Relaxed structures from a DFT study of these cases:
- a single Mo adatom on bare CoSi2(111), ending in a Si-Co-Si trilayer
- a 2-atom Mo cluster on bare CoSi2(111), ending in a Si-Co-Si trilayer
- a 3-atom Mo cluster on bare CoSi2(111), ending in a Si-Co-Si trilayer
- a 4-atom Mo cluster on bare CoSi2(111), ending in a Si-Co-Si trilayer
- a 5-atom Mo cluster on bare CoSi2(111), ending in a Si-Co-Si trilayer
- a 6-atom Mo cluster on bare CoSi2(111), ending in a Si-Co-Si trilayer

They can include metastable forms and reference structures, such as a clean host or a free molecule. Learned potentials proposed many of the starting structures, and made any amorphous part.

A slab (Co27MoSi54), relaxed in r2SCAN+rVV10 with the first 27 atoms held:
82
Lattice="11.2586 0 0 -5.6293 9.7502 0 0 0 26.1" pbc="T T F"
Si 0 0 2
Si 3.753 0 2
Si 7.506 0 2
Si -1.876 3.25 2
Si 1.876 3.25 2
Si 5.629 3.25 2
Si -3.753 6.5 2
Si 0 6.5 2
Si 3.753 6.5 2
Co 0 2.167 2.766
Co 3.753 2.167 2.766
Co 7.506 2.167 2.766
Co -1.876 5.417 2.766
Co 1.876 5.417 2.766
Co 5.629 5.417 2.766
Co -3.753 8.667 2.766
Co 0 8.667 2.766
Co 3.753 8.667 2.766
Si 1.876 1.083 3.532
Si 5.629 1.083 3.532
Si 9.382 1.083 3.532
Si 0 4.333 3.532
Si 3.753 4.333 3.532
Si 7.506 4.333 3.532
Si -1.876 7.584 3.532
Si 1.876 7.584 3.532
Si 5.629 7.584 3.532
Si -0.006 2.17 5.024
Si 3.761 2.17 5.023
Si 7.506 2.159 5.032
Si -1.87 5.42 5.032
Si 1.877 5.419 5.035
Si 5.624 5.42 5.032
Si -3.752 8.658 5.023
Si 0.002 8.666 5.035
Si 3.751 8.665 5.035
Co 7.506 4.333 5.831
Co 1.876 7.583 5.839
Co 1.877 1.083 5.86
Co 5.624 1.086 5.856
Co 9.388 1.086 5.856
Co 0 4.327 5.856
Co 3.753 4.327 5.856
Co -1.881 7.587 5.856
Co 5.635 7.586 5.856
Si 5.637 3.253 6.649
Si 9.376 3.253 6.649
Si 7.506 6.492 6.649
Si 7.506 0.003 6.658
Si 1.877 3.277 6.674
Si -0.003 6.498 6.658
Si 3.755 6.498 6.657
Si -1.852 9.736 6.676
Si 5.606 9.736 6.674
Si 1.877 1.083 8.028
Si 5.604 1.059 8.148
Si 9.408 1.058 8.148
Si 0.035 4.324 8.148
Si 3.72 4.323 8.147
Si 7.506 4.333 8.117
Si -1.868 7.618 8.148
Si 1.877 7.583 8.128
Si 5.621 7.617 8.148
Co 7.506 0.015 8.945
Co 5.635 3.253 8.937
Co 9.378 3.252 8.937
Co -0.012 6.492 8.945
Co 3.766 6.492 8.944
Co 7.506 6.494 8.937
Co 0.03 0.016 9.036
Co 3.724 0.017 9.039
Co 1.877 3.216 9.035
Si 7.505 2.177 9.56
Si -1.886 5.411 9.56
Si 1.877 5.433 9.587
Si 5.638 5.411 9.561
Si 0.015 8.658 9.586
Si 3.739 8.658 9.587
Si -0.172 2.266 9.833
Si 3.93 2.27 9.844
Si -3.754 8.461 9.844
Mo 1.88 1.081 10.42

A slab (Co27MoSi54), relaxed in RPBE with the first 27 atoms held:
82
Lattice="11.2586 0 0 -5.6293 9.7502 0 0 0 26.1" pbc="T T F"
Si 0 0 2
Si 3.753 0 2
Si 7.506 0 2
Si -1.876 3.25 2
Si 1.876 3.25 2
Si 5.629 3.25 2
Si -3.753 6.5 2
Si 0 6.5 2
Si 3.753 6.5 2
Co 0 2.167 2.766
Co 3.753 2.167 2.766
Co 7.506 2.167 2.766
Co -1.876 5.417 2.766
Co 1.876 5.417 2.766
Co 5.629 5.417 2.766
Co -3.753 8.667 2.766
Co 0 8.667 2.766
Co 3.753 8.667 2.766
Si 1.876 1.083 3.532
Si 5.629 1.083 3.532
Si 9.382 1.083 3.532
Si 0 4.333 3.532
Si 3.753 4.333 3.532
Si 7.506 4.333 3.532
Si -1.876 7.584 3.532
Si 1.876 7.584 3.532
Si 5.629 7.584 3.532
Si -0.008 2.171 5.06
Si 3.761 2.171 5.06
Si 7.506 2.162 5.061
Si -1.872 5.419 5.061
Si 1.876 5.419 5.061
Si 5.625 5.419 5.061
Si -3.753 8.657 5.06
Si 0.002 8.666 5.061
Si 3.751 8.666 5.061
Co 1.876 1.083 5.948
Co 5.626 1.085 5.928
Co 9.385 1.085 5.928
Co 0 4.33 5.928
Co 3.753 4.33 5.928
Co 7.506 4.334 5.903
Co -1.879 7.585 5.928
Co 1.876 7.583 5.914
Co 5.632 7.585 5.928
Si 7.506 0.004 6.779
Si 1.877 3.277 6.785
Si 5.635 3.253 6.766
Si 9.376 3.253 6.766
Si -0.004 6.498 6.779
Si 3.756 6.498 6.779
Si 7.506 6.493 6.766
Si -1.853 9.737 6.785
Si 5.606 9.737 6.785
Si 1.877 1.083 8.177
Si 7.506 4.333 8.237
Si 1.876 7.583 8.246
Si 5.602 1.061 8.265
Si 9.41 1.061 8.265
Si 0.033 4.32 8.265
Si 3.72 4.32 8.265
Si -1.871 7.619 8.265
Si 5.624 7.618 8.265
Co 7.506 0.019 9.116
Co 5.632 3.252 9.103
Co 9.38 3.252 9.103
Co -0.017 6.49 9.116
Co 3.77 6.49 9.116
Co 7.506 6.497 9.103
Co 0.025 0.014 9.202
Co 3.728 0.014 9.202
Co 1.877 3.221 9.202
Si 7.506 2.182 9.773
Si -1.889 5.409 9.773
Si 1.876 5.443 9.791
Si 5.642 5.409 9.773
Si 0.023 8.653 9.791
Si 3.73 8.653 9.791
Si -0.173 2.266 10.043
Si 3.926 2.266 10.043
Si -3.753 8.468 10.043
Mo 1.876 1.084 10.64

A slab (Co27Mo2Si54, net moment 1 μB), relaxed in r2SCAN+rVV10 with the first 27 atoms held:
83
Lattice="11.2586 0 0 -5.6293 9.7502 0 0 0 26.1" pbc="T T F"
Si 0 0 2
Si 3.753 0 2
Si 7.506 0 2
Si -1.876 3.25 2
Si 1.876 3.25 2
Si 5.629 3.25 2
Si -3.753 6.5 2
Si 0 6.5 2
Si 3.753 6.5 2
Co 0 2.167 2.766
Co 3.753 2.167 2.766
Co 7.506 2.167 2.766
Co -1.876 5.417 2.766
Co 1.876 5.417 2.766
Co 5.629 5.417 2.766
Co -3.753 8.667 2.766
Co 0 8.667 2.766
Co 3.753 8.667 2.766
Si 1.876 1.083 3.532
Si 5.629 1.083 3.532
Si 9.382 1.083 3.532
Si 0 4.333 3.532
Si 3.753 4.333 3.532
Si 7.506 4.333 3.532
Si -1.876 7.584 3.532
Si 1.876 7.584 3.532
Si 5.629 7.584 3.532
Si 0 2.162 5.037
Si 3.75 2.164 5.033
Si 7.517 2.16 5.029
Si -1.859 5.408 5.034
Si 1.86 5.426 5.011
Si 5.63 5.421 5.033
Si -3.764 8.673 5.034
Si 0.016 8.656 5.035
Si 3.757 8.669 5.037
Co 5.638 1.073 5.838
Co 9.377 1.086 5.848
Co 7.519 4.331 5.838
Co 3.723 4.351 5.831
Co -1.88 7.585 5.828
Co 1.879 1.089 5.867
Co 0.021 4.329 5.87
Co 1.89 7.568 5.87
Co 5.626 7.578 5.867
Si 5.631 3.249 6.591
Si -3.748 6.496 6.635
Si -0.008 6.505 6.64
Si -1.871 9.748 6.635
Si 11.252 0.003 6.669
Si 1.869 3.232 6.697
Si -1.865 3.25 6.66
Si 3.765 6.515 6.697
Si 1.882 9.741 6.661
Si 3.757 4.331 8.017
Si 5.647 1.104 8.122
Si 9.391 1.078 8.139
Si 7.497 4.308 8.122
Si -1.89 7.591 8.114
Si 1.878 1.097 8.162
Si 0.045 4.295 8.169
Si 1.932 7.564 8.169
Si 5.618 7.575 8.162
Co 5.596 3.269 8.918
Co -3.741 6.49 8.931
Co -0.023 6.513 8.917
Co -1.861 9.745 8.93
Co 7.507 -0.001 8.954
Co -1.875 3.249 8.954
Co -5.622 9.746 8.964
Co 1.942 3.231 9.082
Co 3.802 6.452 9.082
Si -1.865 5.41 9.548
Si 0.012 8.66 9.548
Si -0.005 2.165 9.608
Si -3.741 8.66 9.566
Si 3.752 8.672 9.608
Si 7.5 2.17 9.66
Si 1.68 5.53 9.805
Si 3.792 1.924 9.94
Si 5.859 5.504 9.941
Mo 3.735 4.343 10.451
Mo 5.646 3.24 11.277

A slab (Co27Mo2Si54), relaxed in RPBE with the first 27 atoms held:
83
Lattice="11.2586 0 0 -5.6293 9.7502 0 0 0 26.1" pbc="T T F"
Si 0 0 2
Si 3.753 0 2
Si 7.506 0 2
Si -1.876 3.25 2
Si 1.876 3.25 2
Si 5.629 3.25 2
Si -3.753 6.5 2
Si 0 6.5 2
Si 3.753 6.5 2
Co 0 2.167 2.766
Co 3.753 2.167 2.766
Co 7.506 2.167 2.766
Co -1.876 5.417 2.766
Co 1.876 5.417 2.766
Co 5.629 5.417 2.766
Co -3.753 8.667 2.766
Co 0 8.667 2.766
Co 3.753 8.667 2.766
Si 1.876 1.083 3.532
Si 5.629 1.083 3.532
Si 9.382 1.083 3.532
Si 0 4.333 3.532
Si 3.753 4.333 3.532
Si 7.506 4.333 3.532
Si -1.876 7.584 3.532
Si 1.876 7.584 3.532
Si 5.629 7.584 3.532
Si 1.856 5.429 5.045
Si -0.004 2.164 5.063
Si 3.751 2.164 5.066
Si 7.512 2.163 5.053
Si -1.863 5.412 5.065
Si 5.631 5.42 5.066
Si -3.765 8.674 5.061
Si 0.011 8.657 5.065
Si 3.753 8.671 5.063
Co 1.872 1.09 5.937
Co 5.639 1.076 5.911
Co 9.373 1.089 5.919
Co 0.018 4.328 5.949
Co 7.517 4.329 5.911
Co 3.723 4.351 5.915
Co -1.886 7.589 5.9
Co 1.89 7.571 5.949
Co 5.621 7.584 5.937
Si 5.628 3.251 6.725
Si 3.756 0.003 6.76
Si 11.249 0.005 6.786
Si 1.869 3.233 6.815
Si -1.87 3.253 6.783
Si -0.014 6.508 6.763
Si 3.764 6.516 6.815
Si 7.504 6.496 6.76
Si 1.877 9.743 6.784
Si 5.638 1.108 8.239
Si 9.384 1.082 8.249
Si 3.753 4.334 8.158
Si 7.489 4.314 8.239
Si -1.899 7.597 8.23
Si 1.875 1.096 8.276
Si 0.042 4.3 8.295
Si 1.926 7.564 8.295
Si 5.617 7.579 8.276
Co -0.002 0.001 9.134
Co 3.759 0.003 9.104
Co 7.503 0.006 9.127
Co 9.376 3.249 9.127
Co 5.59 3.272 9.105
Co -0.034 6.52 9.086
Co 7.507 6.494 9.104
Co 1.944 3.231 9.255
Co 3.804 6.451 9.255
Si -0.009 2.169 9.812
Si -1.876 5.415 9.769
Si -3.747 8.664 9.787
Si 0.002 8.667 9.769
Si 3.747 8.674 9.812
Si 7.495 2.173 9.874
Si 1.665 5.539 10.014
Si 3.791 1.913 10.182
Si 5.869 5.511 10.182
Mo 3.729 4.347 10.668
Mo 5.644 3.241 11.489

A slab (Co27Mo3Si54, net moment 1 μB), relaxed in r2SCAN+rVV10 with the first 27 atoms held:
84
Lattice="11.2586 0 0 -5.6293 9.7502 0 0 0 26.1" pbc="T T F"
Si 0 0 2
Si 3.753 0 2
Si 7.506 0 2
Si -1.876 3.25 2
Si 1.876 3.25 2
Si 5.629 3.25 2
Si -3.753 6.5 2
Si 0 6.5 2
Si 3.753 6.5 2
Co 0 2.167 2.766
Co 3.753 2.167 2.766
Co 7.506 2.167 2.766
Co -1.876 5.417 2.766
Co 1.876 5.417 2.766
Co 5.629 5.417 2.766
Co -3.753 8.667 2.766
Co 0 8.667 2.766
Co 3.753 8.667 2.766
Si 1.876 1.083 3.532
Si 5.629 1.083 3.532
Si 9.382 1.083 3.532
Si 0 4.333 3.532
Si 3.753 4.333 3.532
Si 7.506 4.333 3.532
Si -1.876 7.584 3.532
Si 1.876 7.584 3.532
Si 5.629 7.584 3.532
Si 7.497 2.14 5.032
Si -0.004 2.164 5.027
Si 3.749 2.162 5.029
Si -1.842 5.4 5.009
Si 1.871 5.417 5.029
Si 5.598 5.398 5.011
Si -3.75 8.703 5.01
Si 0.044 8.692 5.015
Si 3.73 8.671 5.034
Co -1.821 7.614 5.808
Co 1.873 1.072 5.859
Co 5.621 1.079 5.875
Co 9.372 1.077 5.88
Co -0.011 4.336 5.859
Co 3.762 4.339 5.858
Co 7.496 4.331 5.889
Co 1.869 7.58 5.875
Co 5.627 7.572 5.899
Si -3.674 6.54 6.316
Si 1.88 3.252 6.621
Si 3.749 0.008 6.686
Si -0.013 0.052 6.694
Si -1.839 3.213 6.693
Si 5.589 3.213 6.676
Si 0.006 6.493 6.686
Si 3.698 6.484 6.678
Si 1.86 9.742 6.714
Si -1.951 7.543 8.013
Si 1.858 1.082 8.12
Si 7.526 4.1 8.081
Si -0.011 4.321 8.119
Si 3.747 4.333 8.127
Si 5.424 7.727 8.087
Si 5.599 1.051 8.185
Si 9.364 1.076 8.197
Si 1.83 7.577 8.184
Co 7.209 6.339 8.455
Co 1.889 3.258 8.901
Co 5.616 3.211 9.033
Co -0.07 6.498 9.04
Co 3.704 6.512 9.037
Co -1.915 9.695 9.04
Co 1.851 9.738 9.031
Co 11.227 0.039 9.101
Co 9.396 3.21 9.098
Si 3.709 2.143 9.545
Si 1.829 5.392 9.545
Si 0.061 2.206 9.555
Si -0.015 8.661 9.673
Si 7.483 2.107 9.785
Si 3.684 8.684 9.794
Si 5.242 5.197 9.946
Si -1.295 5.074 10.149
Si -3.761 9.338 10.147
Mo -2.538 7.199 10.306
Mo 7.589 4.696 10.402
Mo 5.967 7.483 10.405

A slab (Co27Mo3Si54), relaxed in r2SCAN+rVV10 with the first 27 atoms held:
84
Lattice="11.2586 0 0 -5.6293 9.7502 0 0 0 26.1" pbc="T T F"
Si 0 0 2
Si 3.753 0 2
Si 7.506 0 2
Si -1.876 3.25 2
Si 1.876 3.25 2
Si 5.629 3.25 2
Si -3.753 6.5 2
Si 0 6.5 2
Si 3.753 6.5 2
Co 0 2.167 2.766
Co 3.753 2.167 2.766
Co 7.506 2.167 2.766
Co -1.876 5.417 2.766
Co 1.876 5.417 2.766
Co 5.629 5.417 2.766
Co -3.753 8.667 2.766
Co 0 8.667 2.766
Co 3.753 8.667 2.766
Si 1.876 1.083 3.532
Si 5.629 1.083 3.532
Si 9.382 1.083 3.532
Si 0 4.333 3.532
Si 3.753 4.333 3.532
Si 7.506 4.333 3.532
Si -1.876 7.584 3.532
Si 1.876 7.584 3.532
Si 5.629 7.584 3.532
Si 0 2.162 5.031
Si 3.758 2.163 5.029
Si 7.5 2.163 5.029
Si -1.88 5.419 5.031
Si 1.88 5.419 5.031
Si 5.63 5.416 5.031
Si -3.752 8.667 5.031
Si 0 8.673 5.029
Si 3.752 8.667 5.031
Co 0 4.333 5.832
Co 1.877 1.079 5.852
Co 5.629 1.083 5.862
Co 9.382 1.079 5.852
Co 3.757 4.335 5.852
Co 7.502 4.335 5.852
Co -1.879 7.586 5.853
Co 1.88 7.586 5.853
Co 5.629 7.583 5.861
Si 0 0.004 6.637
Si 1.877 3.249 6.629
Si 9.381 3.249 6.629
Si -3.749 6.498 6.636
Si 0 6.501 6.63
Si 3.75 6.498 6.636
Si 3.756 0.002 6.674
Si 7.503 0.002 6.674
Si 5.63 3.246 6.673
Si 1.898 1.088 8.138
Si 9.361 1.088 8.138
Si 0 4.333 8.102
Si 3.759 4.312 8.138
Si 7.5 4.312 8.138
Si -1.861 7.599 8.138
Si 1.861 7.599 8.138
Si 5.629 7.584 8.147
Si 5.629 1.083 8.15
Co 0 0.009 8.927
Co 1.885 3.245 8.949
Co 9.374 3.245 8.949
Co -3.745 6.496 8.925
Co 0 6.509 8.949
Co 3.745 6.495 8.926
Co 3.758 0.003 8.986
Co 7.5 0.003 8.986
Co 5.63 3.243 8.986
Si 0 2.134 9.641
Si 3.757 2.164 9.642
Si 7.502 2.164 9.642
Si -1.905 5.433 9.641
Si 1.905 5.433 9.641
Si 5.63 5.406 9.554
Si -3.744 8.671 9.554
Si 0 8.671 9.641
Si 3.744 8.671 9.555
Mo -1.174 3.657 11.336
Mo 1.177 3.655 11.335
Mo -0.001 5.685 11.337

A slab (Co27Mo3Si54), relaxed in r2SCAN+rVV10 with the first 27 atoms held:
84
Lattice="11.2586 0 0 -5.6293 9.7502 0 0 0 26.1" pbc="T T F"
Si 0 0 2
Si 3.753 0 2
Si 7.506 0 2
Si -1.876 3.25 2
Si 1.876 3.25 2
Si 5.629 3.25 2
Si -3.753 6.5 2
Si 0 6.5 2
Si 3.753 6.5 2
Co 0 2.167 2.766
Co 3.753 2.167 2.766
Co 7.506 2.167 2.766
Co -1.876 5.417 2.766
Co 1.876 5.417 2.766
Co 5.629 5.417 2.766
Co -3.753 8.667 2.766
Co 0 8.667 2.766
Co 3.753 8.667 2.766
Si 1.876 1.083 3.532
Si 5.629 1.083 3.532
Si 9.382 1.083 3.532
Si 0 4.333 3.532
Si 3.753 4.333 3.532
Si 7.506 4.333 3.532
Si -1.876 7.584 3.532
Si 1.876 7.584 3.532
Si 5.629 7.584 3.532
Si 0.001 2.166 5.029
Si 3.763 2.172 5.032
Si 7.497 2.172 5.032
Si -1.885 5.421 5.032
Si 1.887 5.421 5.031
Si 5.63 5.416 5.025
Si -3.753 8.656 5.032
Si 0.001 8.666 5.029
Si 3.754 8.655 5.032
Co 1.883 1.079 5.842
Co 9.376 1.079 5.842
Co 0 4.34 5.842
Co 5.63 1.082 5.864
Co 3.768 4.341 5.851
Co 7.492 4.342 5.851
Co -1.875 7.584 5.864
Co 1.876 7.584 5.864
Co 5.63 7.566 5.85
Si 1.89 3.258 6.628
Si 9.368 3.258 6.627
Si 5.629 9.734 6.627
Si 5.63 3.246 6.691
Si -3.75 6.502 6.69
Si 0 6.511 6.668
Si 3.75 6.502 6.69
Si -1.866 9.744 6.668
Si 1.866 9.745 6.668
Si 1.924 1.056 8.107
Si 9.336 1.056 8.106
Si 3.758 4.335 8.148
Si 7.502 4.335 8.148
Si 0.001 4.387 8.107
Si 5.63 7.578 8.148
Si 5.63 1.081 8.164
Si -1.874 7.584 8.164
Si 1.876 7.584 8.164
Co 3.747 0.004 8.987
Co 7.514 0.003 8.987
Co 1.891 3.258 8.952
Co 5.63 3.251 9.003
Co 9.369 3.258 8.952
Co -3.753 6.499 9.003
Co 0.001 6.492 8.987
Co 3.755 6.499 9.003
Co 5.63 9.733 8.951
Si 0.001 2.166 9.269
Si 0.001 8.666 9.626
Si 3.764 2.172 9.657
Si 7.496 2.172 9.656
Si -1.886 5.423 9.656
Si 1.887 5.423 9.656
Si 5.63 5.416 9.65
Si -3.752 8.655 9.656
Si 3.753 8.654 9.656
Mo 0.001 0.815 11.372
Mo -1.169 2.839 11.372
Mo 1.169 2.839 11.372

A slab (Co27Mo3Si54), relaxed in RPBE with the first 27 atoms held:
84
Lattice="11.2586 0 0 -5.6293 9.7502 0 0 0 26.1" pbc="T T F"
Si 0 0 2
Si 3.753 0 2
Si 7.506 0 2
Si -1.876 3.25 2
Si 1.876 3.25 2
Si 5.629 3.25 2
Si -3.753 6.5 2
Si 0 6.5 2
Si 3.753 6.5 2
Co 0 2.167 2.766
Co 3.753 2.167 2.766
Co 7.506 2.167 2.766
Co -1.876 5.417 2.766
Co 1.876 5.417 2.766
Co 5.629 5.417 2.766
Co -3.753 8.667 2.766
Co 0 8.667 2.766
Co 3.753 8.667 2.766
Si 1.876 1.083 3.532
Si 5.629 1.083 3.532
Si 9.382 1.083 3.532
Si 0 4.333 3.532
Si 3.753 4.333 3.532
Si 7.506 4.333 3.532
Si -1.876 7.584 3.532
Si 1.876 7.584 3.532
Si 5.629 7.584 3.532
Si 0 2.161 5.065
Si 3.759 2.163 5.059
Si 7.5 2.163 5.059
Si -1.881 5.42 5.065
Si 1.882 5.42 5.065
Si 5.629 5.417 5.058
Si -3.753 8.666 5.058
Si 0 8.674 5.059
Si 3.753 8.667 5.058
Co 1.88 1.079 5.926
Co 5.629 1.083 5.939
Co 9.379 1.079 5.926
Co 0 4.333 5.908
Co 3.758 4.332 5.926
Co 7.501 4.332 5.926
Co -1.878 7.588 5.926
Co 1.878 7.588 5.926
Co 5.629 7.584 5.932
Si 1.876 3.25 6.749
Si -1.876 3.25 6.749
Si 0 6.5 6.75
Si 0 0.005 6.754
Si 3.755 0.001 6.788
Si 7.503 0.001 6.788
Si 5.629 3.247 6.787
Si -3.749 6.498 6.754
Si 3.749 6.498 6.754
Si 0 4.333 8.232
Si 1.897 1.088 8.253
Si 5.629 1.083 8.268
Si 9.361 1.088 8.253
Si 3.759 4.313 8.253
Si 7.5 4.313 8.253
Si -1.862 7.599 8.253
Si 1.862 7.599 8.253
Si 5.629 7.584 8.257
Co 0 0.014 9.093
Co 1.888 3.244 9.118
Co 9.371 3.244 9.118
Co -3.741 6.493 9.091
Co 0 6.512 9.119
Co 3.741 6.493 9.092
Co 3.759 0.003 9.156
Co 7.5 0.003 9.156
Co 5.629 3.243 9.156
Si 3.758 2.163 9.845
Si 7.5 2.164 9.845
Si 5.629 5.416 9.759
Si -3.753 8.666 9.759
Si 0 8.673 9.845
Si 3.753 8.667 9.76
Si 0 2.134 9.855
Si -1.906 5.433 9.857
Si 1.906 5.433 9.856
Mo 1.186 3.649 11.567
Mo -1.184 3.651 11.568
Mo 0 5.696 11.569

A slab (Co27Mo4Si54, net moment 0.3 μB), relaxed in r2SCAN+rVV10 with the first 27 atoms held:
85
Lattice="11.2586 0 0 -5.6293 9.7502 0 0 0 26.1" pbc="T T F"
Si 0 0 2
Si 3.753 0 2
Si 7.506 0 2
Si -1.876 3.25 2
Si 1.876 3.25 2
Si 5.629 3.25 2
Si -3.753 6.5 2
Si 0 6.5 2
Si 3.753 6.5 2
Co 0 2.167 2.766
Co 3.753 2.167 2.766
Co 7.506 2.167 2.766
Co -1.876 5.417 2.766
Co 1.876 5.417 2.766
Co 5.629 5.417 2.766
Co -3.753 8.667 2.766
Co 0 8.667 2.766
Co 3.753 8.667 2.766
Si 1.876 1.083 3.532
Si 5.629 1.083 3.532
Si 9.382 1.083 3.532
Si 0 4.333 3.532
Si 3.753 4.333 3.532
Si 7.506 4.333 3.532
Si -1.876 7.584 3.532
Si 1.876 7.584 3.532
Si 5.629 7.584 3.532
Si -0.007 2.155 5.033
Si 3.757 2.155 5.033
Si 7.502 2.169 5.034
Si -1.894 5.421 5.035
Si 1.876 5.417 5.027
Si 5.641 5.419 5.033
Si -3.758 8.67 5.031
Si -0.013 8.68 5.035
Si 3.76 8.679 5.033
Co 1.874 1.067 5.844
Co -0.013 4.331 5.827
Co 3.76 4.329 5.828
Co -1.899 7.596 5.846
Co 1.872 7.596 5.827
Co 5.643 7.594 5.844
Co 5.623 1.084 5.878
Co 9.384 1.082 5.875
Co 7.502 4.339 5.878
Si 1.871 3.225 6.592
Si -0.033 6.519 6.593
Si 3.771 6.517 6.592
Si 3.749 0.004 6.663
Si 7.5 0.045 6.659
Si 11.254 0.003 6.663
Si 5.658 3.233 6.657
Si 9.341 3.232 6.659
Si 7.501 6.502 6.663
Si -0.121 4.269 8.023
Si 3.863 4.27 8.025
Si 1.872 7.721 8.023
Si 1.875 1.088 8.14
Si -1.877 7.584 8.14
Si 5.624 7.582 8.14
Si 5.646 1.098 8.181
Si 9.357 1.098 8.182
Si 7.501 4.311 8.181
Co 1.87 3.228 8.921
Si 1.87 5.42 8.868
Co -0.027 6.516 8.924
Co 3.769 6.517 8.921
Co 3.755 0.004 8.97
Co 11.246 0.007 8.966
Co -1.869 3.261 9.036
Co 5.611 3.261 9.035
Co 7.504 6.496 8.97
Co 1.87 9.739 9.036
Si -3.764 8.673 9.532
Si 7.5 2.17 9.599
Si -0.007 2.111 9.735
Si 3.745 2.112 9.735
Si -1.936 5.448 9.74
Si 5.673 5.45 9.734
Si -0.056 8.703 9.74
Si 3.797 8.701 9.735
Mo 0.357 4.548 10.581
Mo 3.379 4.549 10.584
Mo 1.869 7.168 10.58
Mo 1.872 5.419 12.302

A slab (Co27Mo4Si54, net moment 3.2 μB), relaxed in r2SCAN+rVV10 with the first 27 atoms held:
85
Lattice="11.2586 0 0 -5.6293 9.7502 0 0 0 26.1" pbc="T T F"
Si 0 0 2
Si 3.753 0 2
Si 7.506 0 2
Si -1.876 3.25 2
Si 1.876 3.25 2
Si 5.629 3.25 2
Si -3.753 6.5 2
Si 0 6.5 2
Si 3.753 6.5 2
Co 0 2.167 2.766
Co 3.753 2.167 2.766
Co 7.506 2.167 2.766
Co -1.876 5.417 2.766
Co 1.876 5.417 2.766
Co 5.629 5.417 2.766
Co -3.753 8.667 2.766
Co 0 8.667 2.766
Co 3.753 8.667 2.766
Si 1.876 1.083 3.532
Si 5.629 1.083 3.532
Si 9.382 1.083 3.532
Si 0 4.333 3.532
Si 3.753 4.333 3.532
Si 7.506 4.333 3.532
Si -1.876 7.584 3.532
Si 1.876 7.584 3.532
Si 5.629 7.584 3.532
Si 0.009 2.162 5.025
Si 3.753 2.169 5.026
Si 7.497 2.162 5.025
Si -1.876 5.427 5.025
Si 1.895 5.427 5.026
Si 5.611 5.427 5.026
Si 3.753 8.646 5.026
Si -3.755 8.665 5.026
Si 0.002 8.665 5.027
Co 9.382 1.063 5.845
Co 0.017 4.343 5.845
Co 7.489 4.343 5.845
Co 1.873 1.085 5.875
Co 5.633 1.085 5.875
Co 3.753 4.322 5.859
Co -1.876 7.579 5.875
Co 1.867 7.589 5.86
Co 5.639 7.589 5.86
Si -1.876 3.25 6.471
Si 3.753 0 6.665
Si 1.881 3.264 6.67
Si 5.625 3.264 6.671
Si 0.014 6.496 6.671
Si 3.753 6.5 6.653
Si 7.492 6.496 6.671
Si 1.887 9.74 6.671
Si 5.619 9.74 6.671
Si 9.382 1.014 8.116
Si 1.919 1.059 8.078
Si 5.588 1.059 8.078
Si 3.753 4.323 8.143
Si 0.059 4.368 8.116
Si 7.446 4.368 8.116
Si -1.876 7.631 8.078
Si 1.867 7.589 8.143
Si 5.638 7.589 8.143
Co -1.877 3.249 8.712
Co 3.753 6.5 8.947
Co -0.001 0.005 9.035
Co 7.507 0.005 9.035
Co 1.871 3.249 9.034
Co 5.634 3.249 9.034
Co -3.749 6.497 9.035
Co -0.004 6.497 9.035
Co 3.753 -0.001 9.065
Si 1.907 5.434 9.553
Si 5.599 5.434 9.553
Si 3.753 8.632 9.553
Si -0.218 2.293 9.693
Si 7.724 2.292 9.693
Si -1.876 5.164 9.693
Si 3.753 2.423 9.983
Si -3.974 8.539 9.986
Si 0.22 8.54 9.984
Mo 1.717 1.176 10.529
Mo 5.789 1.176 10.529
Mo -1.877 7.397 10.529
Mo -1.876 9.747 11.509

A slab (Co27Mo4Si54, net moment 0.7 μB), relaxed in r2SCAN+rVV10 with the first 27 atoms held:
85
Lattice="11.2586 0 0 -5.6293 9.7502 0 0 0 26.1" pbc="T T F"
Si 0 0 2
Si 3.753 0 2
Si 7.506 0 2
Si -1.876 3.25 2
Si 1.876 3.25 2
Si 5.629 3.25 2
Si -3.753 6.5 2
Si 0 6.5 2
Si 3.753 6.5 2
Co 0 2.167 2.766
Co 3.753 2.167 2.766
Co 7.506 2.167 2.766
Co -1.876 5.417 2.766
Co 1.876 5.417 2.766
Co 5.629 5.417 2.766
Co -3.753 8.667 2.766
Co 0 8.667 2.766
Co 3.753 8.667 2.766
Si 1.876 1.083 3.532
Si 5.629 1.083 3.532
Si 9.382 1.083 3.532
Si 0 4.333 3.532
Si 3.753 4.333 3.532
Si 7.506 4.333 3.532
Si -1.876 7.584 3.532
Si 1.876 7.584 3.532
Si 5.629 7.584 3.532
Si -0.006 2.152 5.029
Si 3.76 2.152 5.029
Si 7.506 2.167 5.029
Si -1.892 5.419 5.029
Si 1.876 5.417 5.021
Si 5.645 5.418 5.029
Si -3.753 8.667 5.026
Si -0.009 8.68 5.029
Si 3.762 8.679 5.029
Co 1.877 1.065 5.847
Co -0.008 4.329 5.833
Co 3.761 4.329 5.832
Co -1.891 7.592 5.85
Co 1.876 7.593 5.833
Co 5.645 7.591 5.847
Co 5.624 1.081 5.88
Co 9.387 1.08 5.879
Co 7.505 4.339 5.88
Si 1.876 3.22 6.611
Si -0.025 6.515 6.613
Si 3.778 6.515 6.611
Si 0.001 -0.001 6.678
Si 7.505 0.04 6.674
Si 5.663 3.231 6.674
Si 9.347 3.23 6.674
Si -3.753 6.502 6.681
Si -1.878 9.749 6.681
Si -0.116 4.266 8.036
Si 3.867 4.267 8.037
Si 1.876 7.718 8.036
Si 1.878 1.088 8.146
Si -1.872 7.581 8.15
Si 5.626 7.58 8.146
Si 5.65 1.097 8.189
Si 9.36 1.096 8.188
Si 7.504 4.309 8.189
Co 1.875 3.228 8.939
Si 1.875 5.418 8.889
Co -0.017 6.51 8.944
Co 3.771 6.513 8.939
Co 3.758 0.003 8.986
Co 11.254 0.002 8.981
Co -1.864 3.258 9.044
Co 5.614 3.259 9.044
Co 7.506 6.495 8.985
Co 1.876 9.735 9.044
Si -3.753 8.667 9.547
Si 7.504 2.168 9.615
Si -0.002 2.105 9.75
Si 3.751 2.109 9.753
Si -1.929 5.446 9.754
Si 5.678 5.447 9.753
Si -0.052 8.698 9.754
Si 3.806 8.699 9.75
Mo 0.361 4.538 10.604
Mo 3.378 4.549 10.607
Mo 1.879 7.168 10.603
Mo 1.873 5.418 12.324
